Relaxed structures from a DFT study of these cases:
- a Si dangling bond (backed by three Si) with added SH near the interface of HfO2 on Si(001)
- a Si dangling bond (backed by three Si) near the interface of HfO2 on Si(001)

They can include metastable forms and reference structures, such as a clean host or a free molecule. Learned potentials proposed many of the starting structures, and made any amorphous part.

A periodic cell (H4Hf39O90SSi104), relaxed in r2SCAN:
238
Lattice="10.8885 0 0 0 10.8885 0 -0.3885 -0.5417 31.6355" pbc="T T T"
O 1.32 9.321 0.155
O 1.196 4.126 0.267
Si 7.638 8.361 0.369
Si 0.163 10.462 0.401
Si 5.36 10.695 0.421
Si 2.413 3.053 0.526
Si 10.876 5.169 0.649
Si 7.447 3.159 0.72
Si 5.829 4.954 0.715
Si 2.392 8.195 0.672
Si 1.245 1.291 1.666
Si 9.327 9.452 1.681
Si 6.542 1.315 1.829
Si 9.308 3.999 1.91
Si 3.979 4.079 1.917
Si 6.701 6.772 1.884
Si 3.93 9.475 1.863
Si 1.149 6.722 1.962
Si 8.015 -0.047 3.096
Si 10.73 2.573 3.128
Si 2.555 -0.013 3.162
Si 5.283 8.097 3.212
Si 10.629 8.125 3.186
Si 5.221 2.63 3.269
Si 2.591 5.413 3.262
Si 8.054 5.443 3.279
Si 9.36 1.272 4.524
Si 1.194 3.983 4.513
Si 1.159 9.493 4.503
Si 6.668 9.486 4.51
Si 3.879 1.284 4.611
Si 6.632 4.034 4.557
Si 3.917 6.774 4.609
Si 9.386 6.773 4.637
Si 5.292 -0.076 5.901
Si 10.701 -0.071 5.908
Si 2.527 2.661 5.934
Si 8.007 2.655 5.886
Si 5.272 5.383 5.937
Si 10.759 5.364 5.906
Si 2.518 8.135 5.901
Si 7.988 8.135 5.926
Si 9.371 4.016 7.246
Si 1.165 1.296 7.272
Si 6.643 1.294 7.267
Si 3.903 4.018 7.294
Si 1.203 6.734 7.283
Si 6.636 6.761 7.272
Si 3.91 9.466 7.252
Si 9.353 9.467 7.296
Si 2.552 -0.061 8.6
Si 5.277 2.647 8.635
Si 10.711 2.665 8.626
Si 8.015 5.389 8.592
Si 5.25 8.099 8.62
Si 10.71 8.084 8.637
Si 7.988 -0.064 8.652
Si 2.553 5.38 8.664
Si 6.66 4.042 9.95
Si 3.891 1.281 9.988
Si 9.363 1.312 9.988
Si 1.18 4.003 10.015
Si 3.929 6.737 10.011
Si 9.354 6.714 10.002
Si 1.215 9.452 9.957
Si 6.596 9.453 9.995
Si -0.134 -0.062 11.296
Si 8.014 2.707 11.321
Si 5.297 5.354 11.342
Si 7.933 8.045 11.329
Si 2.563 8.11 11.345
Si 5.229 -0.075 11.364
Si 2.543 2.629 11.372
Si 10.721 5.367 11.385
Si 9.335 9.46 12.547
Si 6.582 1.391 12.614
Si 1.197 1.25 12.749
Si 3.939 3.991 12.698
Si 1.238 6.733 12.705
Si 9.361 4.012 12.767
Si 6.604 6.687 12.77
Si 3.885 9.441 12.771
Si 7.986 0.003 13.797
Si 10.664 8.113 13.912
Si -0.129 2.639 14.106
Si 5.268 2.656 14.119
Si 2.652 5.372 14.07
Si 5.219 8.043 14.129
Si 2.544 -0.085 14.178
Si 7.968 5.326 14.158
Si 6.689 9.548 15.144
Si 9.261 1.26 15.291
Si 9.428 6.728 15.343
Si 1.328 3.972 15.422
Si 1.103 9.358 15.394
Si 3.971 1.253 15.554
Si 6.603 3.98 15.591
Si 3.944 6.667 15.636
Si 8.13 8.313 16.431
Si 1.867 7.43 16.495
Si 0.235 5.669 16.561
Si 10.34 10.551 16.575
Si 5.571 -0.047 16.743
Si 7.707 2.257 16.764
Si 2.924 2.925 16.862
Si 5.165 5.164 17.1
O 9.176 9.46 17.207
O 6.656 1.078 17.309
O 7.002 7.614 17.326
O 4.032 3.992 17.542
O 10.609 0.388 18.033
H 8.404 2.804 17.954
O 5.025 9.879 17.974
O -0.126 5.21 18.074
O 2.322 2.331 18.254
O 5.741 5.73 18.527
S 1.339 7.91 18.505
H 1.365 6.628 18.929
Hf 6.001 8.006 19.021
Hf 9.228 10.255 19.339
O 7.721 9.002 19.411
Hf 0.997 1.447 19.468
O 4.001 7.913 19.619
O 1.717 10.43 19.636
Hf 3.709 10.025 19.738
O 10.551 2.858 19.814
O 8.586 6.187 19.843
O 8.081 0.925 19.891
O 4.335 1.099 19.925
Hf 10.092 4.876 19.929
O 5.977 3.046 20.037
Hf 3.943 3.21 20.224
O 10.089 8.801 20.405
O 2.49 4.619 20.47
Hf 6.831 4.986 20.45
O 8.501 3.812 20.655
O 6.518 7.141 20.743
O 5.514 9.792 20.655
O 10.483 0.419 20.803
Hf 6.247 0.955 20.786
O 2.097 2.049 21.067
O 4.822 5.093 21.071
Hf 3.373 6.672 21.168
Hf 8.357 7.885 21.199
Hf 9.218 2.044 21.397
O 0.332 5.338 21.503
Hf 0.88 9.645 21.522
O 1.546 7.703 21.624
O 2.999 10.095 21.678
O 7.653 9.929 21.907
O 7.32 1.987 22.199
O 4.077 2.912 22.246
Hf 1.647 3.875 22.27
O 9.147 6.416 22.436
O 4.456 7.704 22.367
O 6.914 4.982 22.506
O -0.231 2.888 22.573
O 5.256 0.527 22.671
Hf 3.205 0.919 22.768
Hf 5.708 9.181 22.782
O 3.041 5.469 22.94
O 10.247 8.809 22.949
Hf 0.171 6.82 23.007
Hf 5.029 4.566 23.238
O 1.117 -0.151 23.256
O 7.418 8.008 23.264
O 9.24 0.818 23.418
O 2.046 2.337 23.677
Hf 8.644 9.803 23.741
Hf 7.846 6.051 24.033
Hf 0.224 1.547 24.101
Hf 6.799 1.531 24.11
O 0.865 5.096 24.054
O 6.001 3.289 24.42
O 1.663 7.777 24.369
O 6.685 10.399 24.449
O 3.309 -0.182 24.526
O 5.738 6.036 24.526
O 4.969 8.644 24.774
O 9.946 6.7 24.855
Hf 2.629 6.034 24.959
O 3.681 4.284 25.102
O 8.559 4.459 25.227
Hf 1.67 9.62 25.29
O 5.154 1.381 25.622
O 0.28 2.915 25.56
O 8.864 9.656 25.732
O 0.721 0.443 25.798
O 8.011 1.551 25.783
Hf 10.529 4.852 25.779
O 7.661 7.084 25.856
Hf 4.792 10.322 25.921
Hf 5.683 7.301 26.105
Hf 4.398 3.039 26.422
O 3.675 6.87 26.499
O 1.426 5.701 26.557
Hf 9.417 7.811 26.585
O 0.357 8.754 26.744
O 3.06 9.526 26.803
Hf 7.814 3.322 26.859
O 5.958 4.226 26.91
O 6.24 9.237 27.069
Hf 8.022 -0.1 27.333
Hf 0.492 1.863 27.373
O 2.524 2.728 27.354
O 9.789 3.418 27.368
O 9.907 6.03 27.523
O 9.832 0.535 27.884
O 4.505 0.353 27.96
O 7.106 1.733 28.038
Hf 2.359 6.707 28.134
O 6.13 6.765 28.115
O 8.908 8.933 28.234
O 1.447 0.256 28.56
O 3.695 5.318 28.683
Hf -0.057 9.755 28.698
O 4.749 2.982 28.772
O 7.844 4.357 28.756
Hf 3.133 9.965 28.832
Hf 5.878 4.924 28.89
Hf 10.109 4.66 29.028
O 1.651 8.498 29.014
O 0.548 3.011 29.102
O 6.942 -0.415 29.213
Hf 2.525 3.651 29.164
O 1.22 5.402 29.192
O 4.377 8.452 29.236
Hf 6.364 8.506 29.186
Hf 5.649 1.198 29.296
O 7.485 7.345 30.476
O 10.217 10.255 30.527
O 4.423 -0.035 30.65
O 2.793 2.427 30.73
O 5.357 4.867 30.802
H 7.269 2.283 30.875
O 9.781 5.127 30.926
H 2.654 6.978 31.15
O 6.088 9.004 31.567

A periodic cell (H4Hf39O90SSi104), relaxed in r2SCAN:
238
Lattice="10.8885 0 0 0 10.8885 0 -0.3885 -0.5417 31.6355" pbc="T T T"
O 1.326 9.318 0.153
O 1.198 4.122 0.268
Si 7.641 8.359 0.368
Si 0.166 10.456 0.399
Si 5.366 10.695 0.419
Si 2.415 3.048 0.524
Si 10.878 5.164 0.649
Si 7.451 3.155 0.72
Si 5.833 4.949 0.713
Si 2.397 8.192 0.671
Si 1.248 1.286 1.665
Si 9.331 9.447 1.681
Si 6.547 1.312 1.831
Si 9.31 3.994 1.912
Si 3.983 4.074 1.915
Si 6.704 6.768 1.882
Si 3.935 9.472 1.861
Si 1.153 6.718 1.961
Si 8.02 -0.052 3.096
Si 10.733 2.569 3.129
Si 2.558 -0.017 3.161
Si 5.286 8.093 3.212
Si 10.634 8.12 3.187
Si 5.225 2.627 3.27
Si 2.595 5.408 3.26
Si 8.057 5.439 3.279
Si 9.364 1.267 4.526
Si 1.198 3.978 4.513
Si 1.164 9.488 4.505
Si 6.672 9.481 4.511
Si 3.883 1.28 4.611
Si 6.636 4.03 4.559
Si 3.921 6.77 4.61
Si 9.39 6.769 4.637
Si 5.297 -0.08 5.901
Si 10.706 -0.075 5.91
Si 2.531 2.656 5.936
Si 8.012 2.65 5.889
Si 5.276 5.379 5.939
Si 10.763 5.359 5.907
Si 2.523 8.13 5.905
Si 7.993 8.13 5.927
Si 9.376 4.012 7.248
Si 1.171 1.291 7.273
Si 6.648 1.29 7.269
Si 3.907 4.014 7.296
Si 1.206 6.729 7.285
Si 6.641 6.757 7.274
Si 3.917 9.461 7.254
Si 9.358 9.462 7.298
Si 2.558 -0.067 8.601
Si 5.281 2.642 8.638
Si 10.717 2.661 8.628
Si 8.021 5.386 8.594
Si 5.259 8.095 8.625
Si 10.714 8.079 8.641
Si 7.993 -0.069 8.656
Si 2.557 5.375 8.666
Si 3.896 1.275 9.99
Si 9.369 1.308 9.99
Si 1.185 3.997 10.021
Si 6.666 4.038 9.951
Si 3.934 6.734 10.011
Si 9.356 6.71 10.009
Si 1.221 9.447 9.96
Si 6.605 9.449 10.004
Si -0.127 -0.066 11.299
Si 8.02 2.702 11.321
Si 5.301 5.351 11.341
Si 7.941 8.042 11.345
Si 2.571 8.107 11.348
Si 5.233 -0.08 11.37
Si 2.548 2.62 11.377
Si 10.726 5.364 11.389
Si 6.59 1.385 12.615
Si 9.355 9.454 12.559
Si 3.948 3.984 12.696
Si 1.248 6.729 12.707
Si 1.203 1.24 12.758
Si 9.366 4.008 12.768
Si 6.597 6.684 12.778
Si 3.888 9.438 12.781
Si 7.993 -0.003 13.796
Si 10.694 8.116 13.93
Si -0.124 2.634 14.109
Si 5.278 2.654 14.12
Si 2.657 5.361 14.066
Si 5.213 8.04 14.148
Si 2.548 -0.094 14.194
Si 7.965 5.321 14.152
Si 6.696 9.547 15.149
Si 9.262 1.257 15.289
Si 9.428 6.724 15.324
Si 1.337 3.968 15.423
Si 1.13 9.345 15.446
Si 3.979 1.255 15.553
Si 6.607 3.981 15.593
Si 3.923 6.651 15.651
Si 8.142 8.309 16.43
Si 0.211 5.648 16.549
Si 1.865 7.394 16.569
Si 10.351 10.554 16.573
Si 5.581 -0.041 16.741
Si 7.717 2.261 16.767
Si 2.932 2.921 16.87
Si 5.169 5.159 17.11
O 9.207 9.439 17.21
O 6.667 1.081 17.309
O 7.018 7.613 17.332
O 4.044 3.98 17.557
O 10.602 0.407 18.026
H 8.414 2.806 17.955
O 10.65 5.172 18.026
O 5.031 9.887 17.967
O 2.329 2.321 18.259
O 5.754 5.73 18.529
H 0.26 7.516 18.615
S 1.605 7.569 18.704
Hf 6.02 8.016 19.028
Hf 9.229 10.276 19.331
O 7.732 9.017 19.412
Hf 1.001 1.435 19.472
O 4.019 7.927 19.587
O 1.707 10.405 19.615
Hf 3.709 10.032 19.725
O 10.564 2.853 19.824
O 8.612 6.203 19.848
O 8.081 0.94 19.891
O 4.344 1.097 19.918
Hf 10.106 4.872 19.922
O 5.984 3.048 20.046
Hf 3.949 3.199 20.219
O 10.121 8.788 20.332
O 2.482 4.579 20.482
Hf 6.835 4.993 20.45
O 8.51 3.821 20.65
O 5.512 9.786 20.644
O 6.541 7.151 20.749
O 10.475 0.412 20.801
Hf 6.252 0.946 20.79
O 4.812 5.096 21.049
O 2.096 2.015 21.075
Hf 3.319 6.644 21.117
Hf 8.392 7.891 21.198
Hf 9.217 2.048 21.398
O 0.339 5.334 21.509
Hf 0.877 9.632 21.506
O 1.534 7.705 21.665
O 2.991 10.094 21.664
O 7.643 9.93 21.895
O 7.318 1.988 22.201
O 4.071 2.908 22.244
Hf 1.645 3.857 22.276
O 4.428 7.689 22.309
O 9.133 6.389 22.436
O 6.899 4.973 22.501
O -0.232 2.879 22.579
O 5.252 0.516 22.664
Hf 3.207 0.908 22.762
Hf 5.692 9.142 22.756
O 3.03 5.472 22.923
O 10.186 8.78 22.878
Hf 0.156 6.805 23.008
Hf 5.013 4.569 23.222
O 1.091 -0.192 23.266
O 7.409 8 23.257
O 9.235 0.809 23.413
O 2.042 2.312 23.679
Hf 8.622 9.8 23.733
Hf 7.835 6.042 24.028
Hf 0.218 1.526 24.1
Hf 6.783 1.529 24.107
O 0.86 5.082 24.056
O 5.975 3.285 24.415
O 1.636 7.769 24.377
O 6.675 10.393 24.445
O 3.301 -0.198 24.517
O 5.726 6.031 24.517
O 4.958 8.628 24.753
O 9.937 6.691 24.854
Hf 2.618 6.032 24.95
O 3.664 4.281 25.086
O 8.55 4.45 25.223
Hf 1.665 9.612 25.288
O 5.141 1.372 25.613
O 0.266 2.901 25.554
O 8.864 9.648 25.723
O 0.721 0.434 25.802
O 8 1.547 25.776
Hf 10.521 4.841 25.776
O 7.652 7.075 25.852
Hf 4.792 10.31 25.904
Hf 5.674 7.293 26.1
Hf 4.392 3.038 26.402
O 3.667 6.86 26.494
O 1.418 5.692 26.552
Hf 9.409 7.802 26.582
O 0.349 8.745 26.746
O 3.062 9.513 26.797
Hf 7.808 3.317 26.859
O 5.951 4.221 26.902
O 6.232 9.226 27.056
Hf 8.017 -0.106 27.326
O 2.519 2.724 27.345
Hf 0.489 1.856 27.37
O 9.784 3.411 27.367
O 9.9 6.022 27.52
O 9.827 0.527 27.879
O 4.502 0.345 27.951
O 7.105 1.728 28.033
Hf 2.348 6.697 28.127
O 6.123 6.757 28.11
O 8.899 8.926 28.229
O 1.444 0.246 28.556
O 3.688 5.313 28.681
Hf -0.061 9.747 28.693
O 4.743 2.977 28.765
O 7.836 4.351 28.752
Hf 3.133 9.954 28.821
Hf 5.869 4.917 28.885
Hf 10.105 4.653 29.027
O 1.65 8.488 29.009
O 0.545 3.002 29.099
O 6.939 -0.421 29.2
Hf 2.523 3.643 29.158
O 1.213 5.394 29.189
O 4.383 8.454 29.241
Hf 6.368 8.499 29.18
Hf 5.641 1.192 29.286
O 7.487 7.341 30.475
O 10.217 10.244 30.525
O 4.43 -0.033 30.65
O 2.792 2.422 30.727
O 5.356 4.859 30.8
H 7.274 2.276 30.875
O 9.779 5.118 30.926
H 2.658 6.974 31.149
O 6.095 9.004 31.568

A periodic cell (H4Hf39O90SSi104), relaxed in r2SCAN:
238
Lattice="10.8885 0 0 0 10.8885 0 -0.3885 -0.5417 31.6355" pbc="T T T"
O 1.325 9.311 0.155
O 1.203 4.119 0.272
Si 7.642 8.357 0.367
Si 0.17 10.455 0.403
Si 5.367 10.695 0.422
Si 2.423 3.048 0.523
Si 7.453 3.153 0.721
Si 5.835 4.949 0.715
Si -0.004 5.163 0.655
Si 2.399 8.189 0.673
Si 1.255 1.283 1.666
Si 9.333 9.443 1.681
Si 6.551 1.309 1.833
Si 9.314 3.991 1.912
Si 3.988 4.071 1.92
Si 6.708 6.765 1.885
Si 3.938 9.469 1.863
Si 1.159 6.715 1.967
Si 10.737 2.563 3.129
Si 8.023 10.832 3.098
Si 2.562 -0.022 3.165
Si 5.289 8.088 3.214
Si 10.636 8.116 3.189
Si 5.229 2.622 3.273
Si 2.6 5.403 3.266
Si 8.06 5.434 3.281
Si 9.368 1.261 4.527
Si 1.202 3.971 4.515
Si 1.167 9.482 4.508
Si 6.675 9.475 4.513
Si 3.887 1.273 4.614
Si 6.64 4.024 4.563
Si 3.925 6.764 4.614
Si 9.394 6.762 4.64
Si 5.3 -0.088 5.904
Si 10.708 -0.082 5.913
Si 2.534 2.648 5.938
Si 8.015 2.643 5.891
Si 5.279 5.371 5.943
Si 10.766 5.351 5.908
Si 2.526 8.122 5.909
Si 7.995 8.123 5.929
Si 1.175 1.283 7.277
Si 6.652 1.28 7.272
Si 3.91 4.004 7.299
Si 9.38 4.003 7.251
Si 1.209 6.717 7.288
Si 6.645 6.749 7.278
Si 3.921 9.453 7.258
Si 9.36 9.453 7.301
Si 2.561 -0.076 8.605
Si 5.284 2.631 8.641
Si 10.72 2.651 8.632
Si 8.024 5.376 8.596
Si 5.261 8.086 8.629
Si 10.715 8.067 8.642
Si 7.995 -0.08 8.66
Si 2.558 5.362 8.671
Si 3.9 1.263 9.996
Si 9.373 1.296 9.992
Si 1.188 3.982 10.029
Si 6.669 4.027 9.952
Si 3.935 6.723 10.014
Si 9.358 6.699 10.013
Si 1.225 9.433 9.959
Si 6.607 9.438 10.01
Si -0.124 -0.084 11.297
Si 8.023 2.69 11.322
Si 5.303 5.339 11.34
Si 5.234 -0.094 11.378
Si 2.552 2.603 11.387
Si 10.728 5.353 11.394
Si 7.942 8.03 11.351
Si 2.572 8.095 11.352
Si 6.594 1.373 12.618
Si 9.358 9.442 12.564
Si 3.952 3.974 12.699
Si 1.249 6.719 12.712
Si 1.209 1.208 12.762
Si 9.367 3.994 12.77
Si 6.594 6.671 12.78
Si 3.889 9.42 12.79
Si 7.997 -0.015 13.8
Si 10.694 8.102 13.939
Si -0.118 2.609 14.094
Si 5.282 2.643 14.121
Si 2.663 5.355 14.065
Si 2.548 -0.127 14.217
Si 7.961 5.307 14.152
Si 5.21 8.02 14.159
Si 6.699 9.531 15.15
Si 9.27 1.247 15.289
Si 9.422 6.711 15.324
Si 1.347 3.938 15.393
Si 1.119 9.31 15.482
Si 3.988 1.239 15.554
Si 6.606 3.971 15.599
Si 3.91 6.644 15.669
Si 8.143 8.298 16.438
Si 0.19 5.587 16.516
Si 1.826 7.346 16.612
Si 10.343 10.543 16.585
Si 5.597 -0.044 16.742
Si 7.73 2.258 16.765
Si 2.931 2.902 16.859
Si 5.157 5.149 17.11
O 9.189 9.442 17.219
O 6.685 1.075 17.31
O 7.013 7.604 17.336
O 4.035 3.963 17.568
O 10.596 0.395 18.04
H 8.428 2.802 17.953
O 10.619 5.03 17.963
O 5.051 9.895 17.98
O 2.307 2.29 18.232
O 5.733 5.734 18.529
S 1.274 7.369 18.692
H 1.446 8.688 18.943
Hf 5.997 8.02 19.012
Hf 9.217 10.271 19.341
O 7.71 9.026 19.409
Hf 0.999 1.429 19.473
O 3.98 7.981 19.579
O 1.711 10.331 19.569
Hf 3.743 10.077 19.745
O 10.599 2.866 19.838
O 8.611 6.216 19.846
O 8.098 0.956 19.903
O 4.369 1.136 19.906
Hf 10.12 4.904 19.89
O 6.001 3.072 20.058
Hf 3.959 3.231 20.216
Hf 6.845 5.008 20.448
O 10.097 8.821 20.387
O 2.483 4.601 20.463
O 8.536 3.842 20.632
O 6.524 7.159 20.733
O 5.519 9.819 20.674
O 10.502 0.428 20.81
Hf 6.27 0.982 20.802
O 4.814 5.121 21.047
O 2.11 2.021 21.063
Hf 3.318 6.682 21.1
Hf 8.368 7.901 21.196
Hf 9.239 2.076 21.397
O 0.34 5.352 21.504
O 1.537 7.737 21.649
Hf 0.865 9.659 21.551
O 2.974 10.154 21.664
O 7.657 9.949 21.902
O 7.342 2.018 22.21
O 4.064 2.942 22.239
Hf 1.648 3.883 22.264
O 4.422 7.729 22.301
O 9.14 6.424 22.439
O 6.909 4.994 22.497
O -0.225 2.903 22.588
O 5.261 0.559 22.672
Hf 3.215 0.947 22.776
Hf 5.696 9.171 22.771
O 3.027 5.503 22.914
O 10.223 8.812 22.93
Hf 0.164 6.822 23.006
Hf 5.013 4.601 23.215
O 1.103 -0.16 23.294
O 7.406 8.017 23.253
O 9.25 0.826 23.422
O 2.044 2.347 23.679
Hf 8.631 9.822 23.739
Hf 7.844 6.059 24.032
Hf 0.224 1.556 24.113
Hf 6.794 1.555 24.115
O 0.865 5.105 24.056
O 5.962 3.303 24.404
O 1.649 7.796 24.372
O 6.68 10.417 24.446
O 3.315 -0.169 24.525
O 5.736 6.054 24.514
O 4.963 8.651 24.76
Hf 2.622 6.057 24.948
O 9.944 6.708 24.855
O 3.67 4.309 25.081
O 8.556 4.468 25.23
Hf 1.67 9.637 25.292
O 5.158 1.394 25.632
O 0.28 2.928 25.566
O 8.862 9.67 25.732
O 0.732 0.462 25.814
O 8.008 1.57 25.784
Hf 10.53 4.865 25.782
O 7.661 7.097 25.849
Hf 4.797 10.333 25.916
Hf 5.682 7.313 26.102
Hf 4.402 3.067 26.398
O 3.677 6.88 26.492
O 1.425 5.721 26.553
Hf 9.417 7.824 26.583
O 0.354 8.77 26.743
O 3.066 9.535 26.802
Hf 7.822 3.334 26.874
O 5.965 4.239 26.904
O 6.236 9.241 27.062
Hf 8.026 -0.089 27.337
O 2.532 2.745 27.348
Hf 0.5 1.877 27.381
O 9.797 3.433 27.377
O 9.907 6.045 27.525
O 9.835 0.548 27.887
O 4.511 0.357 27.962
O 7.117 1.743 28.047
Hf 2.366 6.719 28.129
O 6.132 6.772 28.109
O 8.909 8.944 28.233
O 1.452 0.266 28.567
O 3.703 5.329 28.677
Hf -0.053 9.765 28.697
O 4.756 2.993 28.767
O 7.845 4.368 28.762
Hf 3.138 9.972 28.83
Hf 5.88 4.933 28.891
Hf 10.123 4.676 29.033
O 1.653 8.506 29.01
O 0.56 3.024 29.108
O 6.942 -0.411 29.208
Hf 2.54 3.66 29.161
O 1.229 5.414 29.19
O 4.377 8.454 29.234
Hf 6.365 8.51 29.184
Hf 5.65 1.207 29.295
O 7.483 7.341 30.472
O 10.223 10.252 30.53
O 4.432 -0.032 30.652
O 2.803 2.432 30.727
O 5.354 4.865 30.803
H 7.276 2.275 30.876
O 9.791 5.128 30.933
H 2.66 6.972 31.151
O 6.094 9.003 31.566

A periodic cell (H4Hf39O90SSi104), relaxed in HSE06:
238
Lattice="10.8885 0 0 0 10.8885 0 -0.3885 -0.5417 31.6355" pbc="T T T"
O 1.335 9.333 0.186
O 1.193 4.123 0.308
Si 7.643 8.38 0.393
Si 0.175 10.47 0.412
Si 5.377 10.713 0.444
Si 2.416 3.061 0.55
Si 5.841 4.959 0.738
Si -0.008 5.174 0.667
Si 2.401 8.209 0.707
Si 7.454 3.169 0.765
Si 1.249 1.299 1.687
Si 9.337 9.465 1.699
Si 6.549 1.324 1.866
Si 9.314 4.014 1.938
Si 3.986 4.087 1.936
Si 6.704 6.785 1.901
Si 3.94 9.493 1.886
Si 1.152 6.73 1.982
Si 8.026 -0.039 3.118
Si 10.736 2.583 3.147
Si 2.559 -0.001 3.181
Si 5.288 8.107 3.231
Si 10.633 8.133 3.203
Si 5.223 2.64 3.291
Si 2.597 5.421 3.277
Si 8.056 5.457 3.297
Si 9.366 1.282 4.543
Si 1.201 3.991 4.527
Si 1.164 9.5 4.517
Si 6.675 9.493 4.526
Si 3.882 1.294 4.631
Si 6.636 4.044 4.572
Si 3.921 6.784 4.624
Si 9.389 6.784 4.654
Si 5.298 -0.068 5.911
Si 10.707 -0.064 5.92
Si 2.53 2.67 5.949
Si 8.011 2.664 5.898
Si 5.276 5.391 5.948
Si 10.763 5.371 5.916
Si 2.521 8.142 5.914
Si 7.992 8.144 5.941
Si 1.17 1.303 7.281
Si 6.647 1.302 7.275
Si 3.907 4.026 7.304
Si 9.375 4.024 7.253
Si 1.205 6.74 7.292
Si 6.64 6.768 7.281
Si 3.916 9.473 7.26
Si 9.357 9.475 7.307
Si 2.557 -0.056 8.603
Si 5.28 2.653 8.641
Si 10.714 2.672 8.63
Si 8.02 5.396 8.596
Si 5.256 8.106 8.627
Si 10.712 8.09 8.644
Si 7.991 -0.057 8.659
Si 2.555 5.386 8.669
Si 3.894 1.285 9.989
Si 9.366 1.319 9.989
Si 1.182 4.008 10.018
Si 6.663 4.049 9.95
Si 3.931 6.745 10.011
Si 9.354 6.72 10.008
Si 1.219 9.458 9.959
Si 6.601 9.46 10.002
Si -0.131 -0.056 11.294
Si 8.018 2.713 11.316
Si 5.297 5.36 11.336
Si 2.567 8.117 11.344
Si 7.936 8.051 11.337
Si 5.23 -0.071 11.365
Si 2.543 2.629 11.369
Si 10.723 5.373 11.385
Si 9.35 9.461 12.548
Si 6.588 1.394 12.604
Si 1.199 1.251 12.748
Si 3.942 3.991 12.684
Si 1.245 6.737 12.699
Si 9.363 4.017 12.762
Si 6.594 6.694 12.768
Si 3.884 9.447 12.773
Si 7.989 0.003 13.782
Si 10.687 8.122 13.915
Si -0.127 2.644 14.097
Si 5.273 2.662 14.101
Si 7.962 5.331 14.14
Si 2.651 5.368 14.052
Si 5.208 8.046 14.135
Si 2.544 -0.084 14.179
Si 6.688 9.556 15.136
Si 9.26 1.262 15.271
Si 9.424 6.736 15.314
Si 1.33 3.982 15.409
Si 1.121 9.354 15.422
Si 3.975 1.266 15.531
Si 6.598 3.992 15.57
Si 3.921 6.654 15.628
Si 8.137 8.324 16.416
Si 0.21 5.665 16.54
Si 1.865 7.406 16.535
Si 10.345 10.56 16.56
Si 5.572 -0.03 16.725
Si 7.707 2.269 16.732
Si 2.927 2.929 16.846
Si 5.163 5.165 17.094
O 9.201 9.451 17.196
O 6.66 1.094 17.274
O 7.017 7.638 17.325
O 4.037 3.986 17.525
H 8.404 2.81 17.921
O 10.606 0.402 18.015
O 10.658 5.204 18.022
O 5.027 9.911 17.961
O 2.317 2.315 18.22
O 5.751 5.733 18.51
H 0.291 7.553 18.581
S 1.632 7.595 18.666
Hf 6.029 8.024 19.027
Hf 9.236 10.279 19.324
O 7.745 9.013 19.417
Hf 1.011 1.441 19.459
O 4.031 7.943 19.591
O 1.717 10.416 19.612
Hf 3.72 10.044 19.728
O 10.573 2.858 19.818
O 8.087 0.936 19.899
O 4.351 1.109 19.937
Hf 10.116 4.873 19.916
O 8.621 6.198 19.862
O 5.99 3.052 20.069
Hf 3.961 3.212 20.244
O 10.127 8.799 20.33
O 2.499 4.597 20.492
Hf 6.847 4.996 20.463
O 8.522 3.821 20.645
O 5.523 9.8 20.643
O 6.553 7.148 20.739
O 10.487 0.419 20.786
Hf 6.259 0.953 20.801
O 2.109 2.038 21.06
O 4.825 5.103 21.06
Hf 3.333 6.655 21.123
Hf 8.401 7.892 21.197
Hf 9.228 2.051 21.392
O 0.342 5.332 21.509
Hf 0.881 9.637 21.498
O 1.539 7.709 21.654
O 2.99 10.104 21.659
O 7.648 9.922 21.903
O 7.337 1.979 22.215
O 4.069 2.921 22.256
Hf 1.652 3.865 22.277
O 4.44 7.7 22.312
O 9.143 6.398 22.443
O 6.909 4.973 22.511
O -0.221 2.876 22.575
O 5.256 0.523 22.669
Hf 3.208 0.911 22.76
Hf 5.705 9.148 22.762
O 3.04 5.488 22.927
O 10.195 8.783 22.872
Hf 0.163 6.811 23.007
Hf 5.018 4.583 23.231
O 1.105 -0.186 23.263
O 7.42 8.001 23.259
O 9.259 0.8 23.412
O 2.046 2.314 23.671
Hf 8.629 9.801 23.733
Hf 7.848 6.046 24.037
Hf 0.227 1.53 24.097
Hf 6.777 1.532 24.118
O 0.872 5.092 24.059
O 5.953 3.281 24.427
O 1.638 7.777 24.376
O 6.686 10.398 24.439
O 3.315 -0.2 24.515
O 5.749 6.032 24.527
O 4.98 8.627 24.764
O 9.945 6.688 24.857
Hf 2.621 6.043 24.951
O 3.673 4.3 25.085
O 8.561 4.453 25.238
Hf 1.675 9.621 25.285
O 5.148 1.366 25.628
O 0.273 2.902 25.556
O 8.868 9.644 25.724
O 0.739 0.443 25.797
O 7.996 1.549 25.782
Hf 10.532 4.842 25.781
O 7.667 7.078 25.858
Hf 4.801 10.306 25.909
Hf 5.692 7.292 26.112
Hf 4.409 3.049 26.389
O 3.676 6.864 26.496
O 1.43 5.7 26.554
Hf 9.427 7.805 26.582
O 0.357 8.76 26.743
O 3.072 9.522 26.795
Hf 7.829 3.315 26.879
O 5.968 4.207 26.92
O 6.238 9.216 27.063
Hf 8.039 -0.108 27.333
O 2.543 2.727 27.347
Hf 0.511 1.858 27.369
O 9.807 3.42 27.373
O 9.92 6.025 27.525
O 9.85 0.528 27.878
O 4.525 0.329 27.963
O 7.137 1.721 28.052
Hf 2.365 6.688 28.129
O 6.131 6.752 28.125
O 8.925 8.933 28.227
O 1.461 0.245 28.558
O 3.706 5.304 28.685
Hf -0.044 9.752 28.697
O 4.761 2.966 28.783
O 7.851 4.349 28.758
Hf 3.145 9.953 28.816
Hf 5.879 4.905 28.902
Hf 10.13 4.655 29.033
O 1.665 8.484 28.999
O 0.568 3.005 29.094
O 6.957 -0.431 29.199
Hf 2.544 3.636 29.166
O 1.238 5.386 29.193
Hf 6.372 8.498 29.189
Hf 5.664 1.182 29.291
O 4.393 8.462 29.256
O 7.485 7.365 30.502
O 10.243 10.247 30.534
O 4.461 -0.016 30.67
O 2.786 2.44 30.755
O 5.378 4.845 30.819
H 7.28 2.287 30.924
O 9.802 5.115 30.932
H 2.663 6.991 31.188
O 6.102 9.024 31.604
